Relaxed structures from a DFT study of a free-standing (001) film of 12 cation layers cut from polar orthorhombic (Pca21) Hf0.5Zr0.5O2; polar axis c, Hf and Zr in alternate planes, 1×2 cell, with 1 × (O²⁻ added on the positive face and O²⁻ taken off on the negative face) per 53 Å² cell

They can include metastable forms, forms that only their symmetry keeps from distorting, and reference structures, such as a clean host or a free molecule. Many lattices were held, and may come from another functional. Learned potentials proposed many of the starting structures, and made any amorphous part.

A film (24 Hf, 96 O and 24 Zr atoms), relaxed in r2SCAN+rVV10:
144
Lattice="5.0381 0 0 -0.0032 10.4978 0 0 0 44.4" pbc="T T F"
O 2.374 0.859 7.015
O 2.039 3.952 6.999
O 0.176 8.994 7.533
O 4.621 6.062 7.664
Zr 3.076 2.452 7.901
O 4.935 1.768 8.167
Hf 1.063 0.124 8.28
Hf 1.213 5.11 8.331
Zr 3.937 7.797 8.363
O 2.256 6.611 9.226
O 2.619 9.28 9.288
O 2.625 3.946 9.487
O 2.237 1.401 9.558
O 0.236 4.52 10.03
O 4.631 7.262 10.168
O 0.27 9.948 10.199
Hf 3.571 5.401 10.709
Zr 1.383 8.177 10.706
Hf 3.581 0.29 10.822
Zr 1.252 2.821 10.884
O 4.414 2.119 10.978
O 2.288 6.659 11.885
O 2.721 9.266 11.942
O 2.647 4.071 11.999
O 2.131 1.316 12.074
O 4.64 5.887 12.539
O 0.426 8.529 12.615
O 4.503 0.51 12.9
O 0.476 3.321 12.887
Zr 3.72 2.428 13.221
Zr 3.712 7.706 13.223
Hf 1.334 5.134 13.327
Hf 1.31 10.318 13.341
O 2.793 3.91 14.516
O 2.36 6.512 14.497
O 2.734 9.122 14.505
O 2.301 1.257 14.551
O 4.696 7.192 15.074
O 4.645 1.985 15.202
O 0.447 4.649 15.208
O 0.407 9.822 15.211
Hf 3.701 0.202 15.772
Zr 1.376 2.811 15.764
Hf 3.709 5.424 15.789
Zr 1.374 8.04 15.795
O 2.355 6.625 17.042
O 2.767 9.276 17.044
O 2.332 1.381 17.057
O 2.764 4.027 17.054
O 4.707 5.944 17.64
O 4.689 0.672 17.656
O 0.427 3.305 17.686
O 0.433 8.54 17.688
Zr 3.722 2.458 18.299
Hf 1.379 5.077 18.307
Zr 3.72 7.716 18.313
Hf 1.378 10.335 18.303
O 2.33 1.23 19.58
O 2.749 3.879 19.582
O 2.331 6.481 19.573
O 2.744 9.131 19.581
O 4.667 1.95 20.198
O 0.386 4.582 20.167
O 4.664 7.198 20.201
O 0.382 9.827 20.166
Hf 3.706 0.177 20.835
Zr 1.366 2.797 20.825
Hf 3.702 5.422 20.836
Zr 1.363 8.049 20.825
O 2.337 1.382 22.109
O 2.751 4.028 22.109
O 2.334 6.63 22.105
O 2.749 9.278 22.106
O 4.699 0.682 22.696
O 0.411 3.312 22.717
O 4.697 5.931 22.695
O 0.41 8.562 22.716
Zr 3.717 2.461 23.354
Hf 1.375 5.083 23.362
Zr 3.713 7.71 23.351
Hf 1.375 10.331 23.362
O 2.331 1.228 24.636
O 2.745 3.875 24.64
O 2.328 6.479 24.632
O 2.74 9.123 24.636
O 4.672 1.946 25.247
O 0.382 4.573 25.217
O 4.667 7.197 25.242
O 0.378 9.821 25.218
Hf 3.706 0.173 25.888
Zr 1.366 2.796 25.883
Hf 3.704 5.424 25.886
Zr 1.361 8.045 25.884
O 2.34 1.379 27.168
O 2.759 4.031 27.177
O 2.339 6.632 27.157
O 2.746 9.283 27.161
O 4.708 0.676 27.738
O 4.714 5.939 27.72
O 0.421 3.311 27.768
O 0.415 8.57 27.794
Zr 3.727 2.458 28.404
Hf 1.371 5.087 28.418
Zr 3.711 7.707 28.4
Hf 1.385 10.336 28.426
O 2.355 1.223 29.693
O 2.772 3.876 29.743
O 2.34 6.473 29.678
O 2.746 9.118 29.69
O 4.717 1.908 30.226
O 0.38 4.587 30.245
O 4.675 7.185 30.263
O 0.414 9.837 30.356
Hf 3.724 0.201 30.949
Zr 1.363 2.8 30.912
Zr 1.36 8.005 30.925
Hf 3.698 5.429 30.981
O 2.358 1.408 32.235
O 2.343 6.661 32.173
O 2.772 9.261 32.193
O 2.708 4.051 32.399
O 0.3 3.271 32.614
O 4.73 6.046 32.721
O 4.654 0.746 32.846
O 0.362 8.627 32.955
Hf 1.395 10.374 33.304
Hf 1.223 4.999 33.524
Zr 3.634 7.713 33.486
Zr 3.754 2.523 33.628
O 2.275 6.471 34.617
O 4.683 4.215 34.708
O 1.662 1.242 34.787
O 2.57 9.19 34.788
O 2.161 3.969 35.232
O 4.633 7.084 35.474
O 4.182 1.672 35.581
Hf 3.507 5.383 36.094
Zr 1.415 7.799 36.099
Hf 2.591 0.462 36.321
Zr 0.616 2.978 36.289
O 1.442 9.505 37.089
O 2.288 6.495 37.225
O 4.62 4.284 37.31
O 1.806 1.851 37.401

A film (24 Hf, 96 O and 24 Zr atoms), relaxed in r2SCAN+rVV10:
144
Lattice="5.0381 0 0 -0.0032 10.4978 0 0 0 44.2" pbc="T T F"
O 2.345 0.855 6.994
O 2.007 3.945 6.982
O 0.15 8.988 7.508
O 4.596 6.055 7.654
Zr 3.049 2.445 7.88
O 4.905 1.754 8.149
Hf 1.038 0.115 8.26
Hf 1.191 5.106 8.317
Zr 3.916 7.793 8.349
O 2.235 6.607 9.213
O 2.597 9.275 9.27
O 2.212 1.395 9.54
O 2.607 3.941 9.468
O 0.218 4.514 10.017
O 4.611 7.257 10.154
O 0.247 9.937 10.179
Hf 3.552 5.396 10.692
Zr 1.363 8.171 10.693
Hf 3.561 0.286 10.802
Zr 1.236 2.817 10.869
O 4.397 2.113 10.96
O 2.271 6.653 11.871
O 2.705 9.262 11.924
O 2.632 4.066 11.982
O 2.115 1.31 12.057
O 4.624 5.882 12.524
O 0.411 8.524 12.6
O 4.489 0.504 12.881
O 0.461 3.316 12.869
Zr 3.706 2.421 13.202
Zr 3.697 7.701 13.206
Hf 1.32 5.129 13.31
Hf 1.296 10.314 13.326
O 2.289 1.252 14.533
O 2.78 3.904 14.499
O 2.346 6.507 14.481
O 2.72 9.117 14.488
O 4.683 7.188 15.058
O 4.634 1.98 15.183
O 0.433 4.644 15.19
O 0.394 9.817 15.195
Zr 1.365 2.807 15.747
Hf 3.688 0.198 15.756
Hf 3.697 5.42 15.772
Zr 1.361 8.035 15.78
O 2.323 1.378 17.04
O 2.754 4.023 17.037
O 2.345 6.622 17.026
O 2.756 9.272 17.027
O 4.68 0.669 17.64
O 4.698 5.941 17.623
O 0.417 3.303 17.669
O 0.424 8.538 17.672
Zr 3.714 2.455 18.282
Hf 1.371 5.074 18.291
Zr 3.712 7.713 18.295
Hf 1.37 10.332 18.287
O 2.323 1.228 19.563
O 2.742 3.877 19.565
O 2.324 6.479 19.558
O 2.737 9.129 19.563
O 4.661 1.948 20.182
O 0.379 4.579 20.15
O 4.658 7.197 20.184
O 0.376 9.824 20.151
Hf 3.7 0.175 20.818
Zr 1.36 2.795 20.809
Hf 3.697 5.421 20.819
Zr 1.358 8.046 20.81
O 2.334 1.379 22.091
O 2.748 4.026 22.09
O 2.332 6.628 22.091
O 2.747 9.275 22.088
O 4.698 0.68 22.677
O 0.411 3.312 22.702
O 4.696 5.929 22.678
O 0.409 8.559 22.702
Zr 3.716 2.46 23.334
Hf 1.376 5.082 23.347
Zr 3.714 7.707 23.335
Hf 1.375 10.33 23.345
O 2.335 1.228 24.615
O 2.749 3.877 24.619
O 2.333 6.477 24.621
O 2.745 9.124 24.616
O 4.676 1.945 25.225
O 0.386 4.575 25.204
O 4.673 7.194 25.229
O 0.386 9.82 25.205
Hf 3.71 0.174 25.868
Zr 1.372 2.796 25.863
Hf 3.71 5.424 25.876
Zr 1.369 8.042 25.865
O 2.347 1.381 27.143
O 2.761 4.029 27.145
O 2.756 9.274 27.14
O 2.345 6.631 27.155
O 4.71 0.68 27.719
O 0.424 3.318 27.75
O 4.709 5.935 27.74
O 0.418 8.554 27.764
Zr 3.736 2.461 28.386
Hf 1.387 5.082 28.405
Zr 3.72 7.709 28.4
Hf 1.385 10.332 28.393
O 2.347 1.233 29.665
O 2.765 3.882 29.672
O 2.338 6.473 29.689
O 2.749 9.128 29.659
O 0.386 9.813 30.243
O 4.706 1.944 30.252
O 0.394 4.587 30.264
O 4.653 7.198 30.336
Hf 3.718 0.198 30.904
Zr 1.411 2.799 30.931
Zr 1.36 8.045 30.902
Hf 3.711 5.397 30.954
O 2.383 1.383 32.216
O 2.772 4.035 32.199
O 2.325 6.635 32.224
O 2.737 9.276 32.158
O 4.744 0.665 32.726
O 0.429 3.337 32.749
O 0.409 8.549 32.833
O 4.689 5.957 32.929
Zr 3.666 7.763 33.371
Zr 3.856 2.402 33.537
Hf 1.393 5.039 33.498
Hf 1.381 10.35 33.457
O 2.763 9.152 34.639
O 2.386 1.2 34.715
O 2.801 3.834 34.662
O 2.414 6.53 34.835
O 0.41 4.469 35.257
O 0.32 9.742 35.328
O 4.814 1.868 35.388
Hf 3.763 5.318 35.899
Zr 1.427 8.181 35.997
Hf 3.533 0.148 36.069
Zr 1.664 2.795 36.114
O 4.799 7.038 36.199
O 2.635 4.357 37.139
O 2.598 1.484 37.218
O 2.603 9.166 37.175

A film (24 Hf, 96 O and 24 Zr atoms), relaxed in r2SCAN+rVV10:
144
Lattice="5.0381 0 0 -0.0032 10.4978 0 0 0 44.5" pbc="T T F"
O 2.776 8.798 7.004
O 3.076 1.377 7.082
O 0.051 6.458 7.408
O 0.436 3.596 7.879
Hf 2.079 10.347 7.977
O 0.245 9.653 8.144
Zr 4.113 8 8.169
Zr 3.842 2.591 8.393
Hf 1.062 5.358 8.663
O 2.555 6.669 9.344
O 2.749 4.072 9.366
O 2.401 1.323 9.552
O 2.935 9.303 9.587
O 4.992 7.072 10.035
O 4.761 1.903 10.138
O 0.364 4.579 10.39
Zr 1.454 2.768 10.785
Hf 3.657 5.534 10.832
Zr 1.512 8.18 10.818
Hf 3.774 0.23 10.95
O 0.575 9.923 10.961
O 2.757 4.037 11.999
O 2.321 6.64 12.003
O 2.365 1.398 12.084
O 2.896 9.224 12.132
O 0.434 3.262 12.713
O 4.634 5.934 12.68
O 4.606 0.717 12.898
O 0.534 8.398 12.967
Hf 1.323 5.076 13.311
Hf 1.32 10.295 13.296
Zr 3.702 2.512 13.408
Zr 3.728 7.718 13.424
O 2.239 1.25 14.597
O 2.665 3.911 14.593
O 2.285 6.478 14.578
O 2.711 9.165 14.626
O 0.301 4.586 15.143
O 0.341 9.862 15.236
O 4.553 2.012 15.319
O 4.579 7.208 15.324
Zr 1.312 8.078 15.839
Hf 3.635 0.189 15.864
Zr 1.305 2.796 15.86
Hf 3.633 5.421 15.884
O 2.261 1.38 17.14
O 2.673 4.022 17.127
O 2.254 6.629 17.125
O 2.688 9.278 17.135
O 4.623 0.675 17.748
O 0.346 3.319 17.748
O 4.613 5.909 17.748
O 0.355 8.555 17.756
Zr 3.655 2.456 18.382
Hf 1.31 5.087 18.401
Zr 3.652 7.711 18.375
Hf 1.308 10.328 18.396
O 2.268 1.23 19.666
O 2.684 3.879 19.662
O 2.269 6.482 19.662
O 2.684 9.125 19.664
O 4.608 1.95 20.279
O 0.326 4.577 20.259
O 4.609 7.197 20.274
O 0.323 9.826 20.258
Hf 3.645 0.176 20.919
Zr 1.308 2.795 20.915
Hf 3.644 5.426 20.918
Zr 1.304 8.045 20.912
O 2.281 1.381 22.197
O 2.695 4.028 22.194
O 2.279 6.63 22.193
O 2.692 9.278 22.193
O 4.644 0.683 22.78
O 0.357 3.311 22.807
O 4.643 5.932 22.777
O 0.354 8.561 22.805
Zr 3.663 2.461 23.442
Hf 1.32 5.083 23.449
Zr 3.658 7.71 23.439
Hf 1.319 10.331 23.45
O 2.277 1.228 24.724
O 2.691 3.876 24.728
O 2.273 6.479 24.72
O 2.685 9.123 24.724
O 4.618 1.946 25.335
O 0.327 4.573 25.304
O 4.614 7.197 25.33
O 0.322 9.821 25.306
Hf 3.651 0.174 25.977
Zr 1.313 2.797 25.97
Hf 3.65 5.425 25.975
Zr 1.308 8.046 25.971
O 2.285 6.633 27.247
O 2.286 1.38 27.258
O 2.704 4.032 27.267
O 2.691 9.284 27.251
O 4.653 0.677 27.829
O 4.659 5.94 27.81
O 0.366 3.312 27.856
O 0.36 8.571 27.882
Zr 3.675 2.459 28.495
Hf 1.317 5.088 28.507
Zr 3.659 7.707 28.492
Hf 1.331 10.337 28.516
O 2.301 1.224 29.784
O 2.718 3.878 29.833
O 2.286 6.474 29.769
O 2.692 9.119 29.781
O 4.663 1.909 30.317
O 0.325 4.587 30.334
O 4.622 7.186 30.354
O 0.36 9.837 30.448
Hf 3.67 0.202 31.041
Zr 1.31 2.801 31.002
Zr 1.31 8.007 31.016
Hf 3.644 5.43 31.073
O 2.304 1.409 32.326
O 2.29 6.663 32.266
O 2.719 9.262 32.285
O 2.653 4.052 32.49
O 0.245 3.272 32.704
O 4.676 6.046 32.813
O 4.6 0.746 32.938
O 0.308 8.628 33.048
Hf 1.341 10.375 33.396
Hf 1.169 4.999 33.616
Zr 3.582 7.713 33.58
Zr 3.701 2.525 33.719
O 2.221 6.471 34.709
O 4.63 4.215 34.8
O 1.607 1.243 34.88
O 2.515 9.191 34.88
O 2.108 3.969 35.324
O 4.579 7.085 35.567
O 4.128 1.673 35.675
Hf 3.454 5.383 36.187
Zr 1.361 7.799 36.191
Hf 2.539 0.462 36.413
Zr 0.565 2.978 36.383
O 1.393 9.503 37.183
O 2.235 6.495 37.317
O 4.569 4.286 37.402
O 1.754 1.849 37.496

A film (24 Hf, 96 O and 24 Zr atoms), relaxed in r2SCAN+rVV10:
144
Lattice="5.0381 0 0 -0.0032 10.4978 0 0 0 44.2" pbc="T T F"
O 2.351 6.103 6.994
O 2.012 9.194 6.981
O 0.161 3.737 7.51
O 4.603 0.806 7.651
Zr 3.054 7.695 7.88
O 4.911 7.003 8.148
Zr 3.923 2.544 8.347
Hf 1.044 5.364 8.26
Hf 1.195 10.355 8.315
O 2.242 1.357 9.211
O 2.605 4.025 9.269
O 2.217 6.644 9.539
O 2.609 9.189 9.467
O 0.22 9.762 10.014
O 4.618 2.007 10.151
O 0.255 4.69 10.178
Hf 3.558 0.147 10.69
Zr 1.369 2.921 10.69
Hf 3.565 5.534 10.801
Zr 1.239 8.065 10.867
O 4.399 7.362 10.959
O 2.277 1.404 11.868
O 2.71 4.013 11.923
O 2.634 9.314 11.981
O 2.118 6.559 12.055
O 4.63 0.633 12.522
O 0.416 3.275 12.598
O 4.49 5.753 12.88
O 0.463 8.565 12.867
Zr 3.702 2.453 13.204
Zr 3.708 7.67 13.201
Hf 1.301 5.065 13.323
Hf 1.321 10.378 13.308
O 2.351 1.258 14.479
O 2.724 3.868 14.487
O 2.29 6.501 14.532
O 2.781 9.153 14.497
O 4.687 1.939 15.056
O 0.398 4.568 15.193
O 4.635 7.229 15.182
O 0.434 9.893 15.188
Zr 1.366 8.056 15.746
Hf 3.701 0.171 15.771
Zr 1.365 2.787 15.778
Hf 3.69 5.447 15.754
O 2.349 1.373 17.024
O 2.76 4.024 17.026
O 2.323 6.627 17.039
O 2.755 9.273 17.036
O 4.701 0.692 17.622
O 4.681 5.918 17.638
O 0.427 3.289 17.67
O 0.417 8.552 17.667
Zr 3.715 2.465 18.294
Hf 1.373 5.083 18.286
Zr 3.714 7.704 18.282
Hf 1.37 10.323 18.29
O 2.327 1.23 19.556
O 2.74 3.88 19.563
O 2.322 6.477 19.563
O 2.741 9.125 19.565
O 0.378 4.575 20.15
O 0.378 9.828 20.149
O 4.66 1.947 20.183
O 4.66 7.197 20.181
Hf 3.699 0.172 20.819
Zr 1.36 2.797 20.809
Hf 3.699 5.424 20.817
Zr 1.358 8.044 20.808
O 2.333 1.378 22.089
O 2.748 4.026 22.088
O 2.332 6.629 22.091
O 2.746 9.275 22.092
O 4.697 0.679 22.677
O 0.41 3.31 22.701
O 4.695 5.93 22.677
O 0.407 8.56 22.7
Zr 3.714 2.458 23.334
Hf 1.375 5.082 23.345
Zr 3.712 7.708 23.336
Hf 1.372 10.329 23.347
O 2.333 1.226 24.616
O 2.745 3.875 24.616
O 2.329 6.477 24.618
O 2.742 9.123 24.624
O 4.671 1.942 25.23
O 0.382 4.573 25.202
O 4.671 7.195 25.227
O 0.381 9.821 25.205
Hf 3.707 0.171 25.874
Zr 1.368 2.794 25.862
Hf 3.704 5.423 25.87
Zr 1.363 8.044 25.87
O 2.343 1.376 27.144
O 2.755 4.027 27.142
O 2.339 6.63 27.147
O 2.753 9.277 27.156
O 4.71 0.674 27.736
O 0.418 3.311 27.747
O 4.702 5.937 27.723
O 0.414 8.563 27.77
Zr 3.724 2.458 28.385
Hf 1.374 5.085 28.394
Zr 3.719 7.708 28.399
Hf 1.387 10.329 28.413
O 2.35 1.229 29.662
O 2.751 3.88 29.668
O 2.329 6.482 29.672
O 2.757 9.118 29.695
O 0.369 4.576 30.233
O 4.695 1.93 30.258
O 4.679 7.203 30.291
O 0.421 9.822 30.312
Hf 3.737 0.177 30.915
Zr 1.378 2.82 30.896
Hf 3.681 5.423 30.941
Zr 1.375 8.014 30.952
O 2.386 1.388 32.166
O 2.725 4.035 32.221
O 2.336 6.643 32.197
O 2.789 9.28 32.227
O 0.378 3.293 32.736
O 4.696 5.958 32.737
O 4.733 0.671 32.804
O 0.434 8.596 32.991
Hf 1.469 10.394 33.365
Zr 3.746 2.477 33.485
Hf 1.256 5.013 33.535
Zr 3.714 7.659 33.504
O 2.329 1.255 34.652
O 2.679 3.835 34.723
O 2.274 6.432 34.659
O 2.647 9.188 34.865
O 0.226 4.498 35.341
O 4.65 7.075 35.294
O 4.759 1.822 35.355
Hf 3.649 0.278 36.001
Hf 3.436 5.407 36.043
Zr 1.303 7.94 35.969
Zr 1.578 2.748 36.146
O 0.213 9.622 36.342
O 2.473 6.946 37.129
O 2.491 1.249 37.208
O 2.521 4.102 37.219

A film (24 Hf, 96 O and 24 Zr atoms), relaxed in r2SCAN+rVV10:
144
Lattice="5.0381 0 0 -0.0032 10.4978 0 0 0 44.2" pbc="T T F"
O 2.361 6.11 7.001
O 2.023 9.201 6.986
O 0.169 3.743 7.52
O 4.61 0.811 7.659
Zr 3.064 7.702 7.887
O 4.922 7.013 8.157
Hf 1.052 5.372 8.267
Hf 1.203 10.36 8.32
Zr 3.929 2.55 8.353
O 2.247 1.364 9.216
O 2.612 4.032 9.276
O 2.226 6.65 9.544
O 2.616 9.196 9.473
O 0.227 9.77 10.02
O 4.623 2.015 10.158
O 0.263 4.698 10.186
Hf 3.564 0.153 10.695
Zr 1.375 2.928 10.697
Hf 3.571 5.54 10.808
Zr 1.243 8.071 10.872
O 4.404 7.369 10.965
O 2.282 1.409 11.873
O 2.716 4.018 11.929
O 2.638 9.32 11.985
O 2.122 6.564 12.06
O 4.634 0.638 12.527
O 0.421 3.28 12.604
O 4.494 5.759 12.885
O 0.468 8.57 12.872
Zr 3.705 2.458 13.209
Zr 3.711 7.677 13.205
Hf 1.304 5.07 13.328
Hf 1.326 10.383 13.313
O 2.354 1.264 14.483
O 2.728 3.874 14.492
O 2.293 6.507 14.536
O 2.785 9.159 14.501
O 4.69 1.945 15.062
O 0.403 4.574 15.199
O 4.637 7.234 15.186
O 0.438 9.899 15.193
Zr 1.368 8.061 15.748
Hf 3.704 0.176 15.774
Zr 1.369 2.791 15.783
Hf 3.692 5.452 15.758
O 2.352 1.377 17.027
O 2.763 4.027 17.03
O 2.325 6.63 17.041
O 2.757 9.276 17.038
O 4.703 0.695 17.625
O 4.682 5.921 17.642
O 0.431 3.292 17.675
O 0.421 8.555 17.67
Zr 3.717 2.468 18.297
Hf 1.375 5.087 18.289
Zr 3.716 7.707 18.282
Hf 1.373 10.326 18.292
O 2.33 1.233 19.558
O 2.743 3.883 19.565
O 2.325 6.48 19.565
O 2.744 9.128 19.565
O 4.662 1.951 20.187
O 0.381 4.579 20.153
O 4.662 7.2 20.183
O 0.382 9.831 20.152
Hf 3.701 0.173 20.82
Zr 1.363 2.799 20.81
Hf 3.702 5.426 20.82
Zr 1.362 8.046 20.808
O 2.334 1.38 22.089
O 2.75 4.027 22.09
O 2.333 6.63 22.094
O 2.748 9.276 22.091
O 4.697 0.679 22.68
O 0.413 3.311 22.704
O 4.697 5.929 22.68
O 0.409 8.56 22.701
Zr 3.715 2.46 23.335
Hf 1.377 5.082 23.347
Zr 3.715 7.708 23.338
Hf 1.374 10.33 23.345
O 2.332 1.228 24.614
O 2.746 3.876 24.617
O 2.33 6.476 24.623
O 2.743 9.123 24.618
O 4.671 1.944 25.23
O 0.383 4.574 25.204
O 4.67 7.194 25.231
O 0.383 9.82 25.205
Hf 3.705 0.171 25.869
Zr 1.368 2.795 25.863
Hf 3.706 5.422 25.875
Zr 1.367 8.042 25.867
O 2.339 1.376 27.141
O 2.753 4.027 27.142
O 2.751 9.272 27.143
O 2.339 6.628 27.158
O 4.702 0.675 27.725
O 4.702 5.93 27.736
O 0.418 3.314 27.755
O 0.411 8.554 27.762
Zr 3.725 2.457 28.385
Hf 1.381 5.081 28.404
Zr 3.721 7.704 28.403
Hf 1.376 10.326 28.396
O 2.334 1.227 29.66
O 2.752 3.879 29.665
O 2.331 6.472 29.695
O 2.743 9.12 29.663
O 4.684 1.938 30.256
O 0.382 4.583 30.265
O 4.666 7.192 30.319
O 0.388 9.811 30.267
Hf 3.701 0.175 30.901
Zr 1.387 2.797 30.911
Hf 3.697 5.407 30.949
Zr 1.374 8.035 30.928
O 2.352 1.379 32.198
O 2.745 4.025 32.187
O 2.326 6.634 32.249
O 2.742 9.272 32.174
O 4.701 0.669 32.735
O 0.404 3.315 32.754
O 4.655 5.924 32.87
O 0.405 8.543 32.861
Hf 1.366 10.365 33.407
Zr 3.809 2.404 33.505
Hf 1.349 5.049 33.46
Zr 3.714 7.716 33.49
O 2.741 3.841 34.641
O 2.689 9.182 34.632
O 2.325 1.224 34.699
O 2.247 6.499 34.815
O 0.353 4.487 35.266
O 0.263 9.822 35.33
O 4.731 1.907 35.412
O 4.594 7.163 35.565
Hf 3.66 5.29 35.804
Zr 1.348 8.222 35.878
Hf 3.455 0.165 36.065
Zr 1.574 2.792 36.091
O 2.574 4.383 37.115
O 2.529 9.125 37.137
O 2.489 1.478 37.214

A film (24 Hf, 96 O and 24 Zr atoms), relaxed in r2SCAN+rVV10:
144
Lattice="5.0381 0 0 -0.0032 10.4978 0 0 0 44.2" pbc="T T F"
O 2.349 6.105 7
O 2.01 9.195 6.986
O 0.162 3.737 7.52
O 4.602 0.807 7.654
Zr 3.053 7.697 7.885
O 4.91 7.005 8.156
Hf 1.043 5.366 8.267
Hf 1.192 10.356 8.32
Zr 3.92 2.544 8.351
O 2.24 1.358 9.216
O 2.605 4.027 9.275
O 2.217 6.646 9.545
O 2.607 9.191 9.473
O 0.218 9.764 10.018
O 4.617 2.009 10.155
O 0.256 4.694 10.188
Hf 3.556 0.149 10.695
Zr 1.367 2.924 10.695
Hf 3.564 5.536 10.808
Zr 1.237 8.067 10.874
O 4.397 7.365 10.966
O 2.275 1.406 11.874
O 2.709 4.014 11.929
O 2.631 9.317 11.986
O 2.116 6.561 12.061
O 4.628 0.635 12.526
O 0.414 3.276 12.603
O 4.488 5.755 12.887
O 0.462 8.566 12.874
Zr 3.7 2.454 13.21
Zr 3.706 7.672 13.207
Hf 1.299 5.066 13.329
Hf 1.319 10.38 13.314
O 2.349 1.26 14.484
O 2.722 3.87 14.493
O 2.287 6.503 14.538
O 2.779 9.155 14.503
O 4.685 1.94 15.061
O 0.396 4.569 15.199
O 4.632 7.231 15.188
O 0.432 9.895 15.194
Hf 3.699 0.172 15.777
Zr 1.363 2.788 15.783
Hf 3.687 5.449 15.759
Zr 1.363 8.058 15.751
O 2.346 1.374 17.03
O 2.757 4.025 17.031
O 2.32 6.628 17.044
O 2.752 9.274 17.042
O 4.698 0.693 17.628
O 4.677 5.919 17.644
O 0.424 3.29 17.675
O 0.414 8.554 17.672
Zr 3.712 2.466 18.299
Hf 1.37 5.085 18.291
Zr 3.711 7.705 18.287
Hf 1.368 10.324 18.295
O 2.324 1.231 19.562
O 2.736 3.881 19.568
O 2.319 6.478 19.568
O 2.738 9.126 19.57
O 4.657 1.949 20.189
O 0.375 4.576 20.155
O 4.658 7.198 20.186
O 0.375 9.829 20.155
Hf 3.697 0.173 20.824
Zr 1.357 2.798 20.814
Hf 3.697 5.425 20.822
Zr 1.356 8.046 20.814
O 2.331 1.38 22.094
O 2.746 4.028 22.093
O 2.33 6.63 22.096
O 2.744 9.277 22.098
O 4.696 0.681 22.682
O 0.408 3.313 22.707
O 4.694 5.931 22.682
O 0.406 8.562 22.706
Zr 3.713 2.46 23.339
Zr 3.71 7.71 23.341
Hf 1.374 5.084 23.35
Hf 1.371 10.332 23.352
O 2.332 1.229 24.622
O 2.745 3.878 24.62
O 2.33 6.48 24.621
O 2.743 9.126 24.63
O 4.671 1.946 25.234
O 0.384 4.577 25.21
O 4.672 7.198 25.231
O 0.381 9.826 25.211
Hf 3.706 0.176 25.88
Zr 1.369 2.796 25.868
Hf 3.705 5.427 25.875
Zr 1.364 8.047 25.873
O 2.758 4.029 27.145
O 2.342 6.635 27.147
O 2.345 1.382 27.151
O 2.755 9.281 27.163
O 4.711 0.684 27.739
O 4.703 5.942 27.731
O 0.421 3.313 27.758
O 0.417 8.566 27.77
Zr 3.727 2.462 28.393
Hf 1.379 5.089 28.398
Zr 3.72 7.716 28.401
Hf 1.38 10.333 28.418
O 2.349 1.233 29.668
O 2.758 3.886 29.666
O 2.337 6.49 29.667
O 2.756 9.131 29.704
O 0.384 4.583 30.238
O 4.68 1.945 30.299
O 4.684 7.214 30.296
O 0.398 9.834 30.298
Hf 3.71 0.179 30.945
Zr 1.389 2.807 30.898
Hf 3.7 5.436 30.923
Zr 1.385 8.042 30.948
O 2.361 1.394 32.184
O 2.755 4.044 32.201
O 2.357 6.645 32.189
O 2.774 9.296 32.257
O 4.714 5.951 32.748
O 4.717 0.676 32.847
O 0.424 3.319 32.752
O 0.469 8.568 32.905
Zr 3.752 2.519 33.413
Hf 1.301 5.041 33.509
Zr 3.757 7.699 33.454
Hf 1.393 10.355 33.508
O 2.414 1.308 34.637
O 2.347 6.467 34.639
O 2.752 3.885 34.706
O 2.846 9.165 34.83
O 4.718 7.135 35.314
O 4.822 1.976 35.35
O 0.33 4.587 35.371
O 0.489 9.832 35.518
Hf 3.757 0.361 35.837
Zr 1.43 7.926 35.847
Hf 3.537 5.428 36.021
Zr 1.673 2.784 36.139
O 2.548 7 37.103
O 2.604 1.225 37.156
O 2.639 4.123 37.214
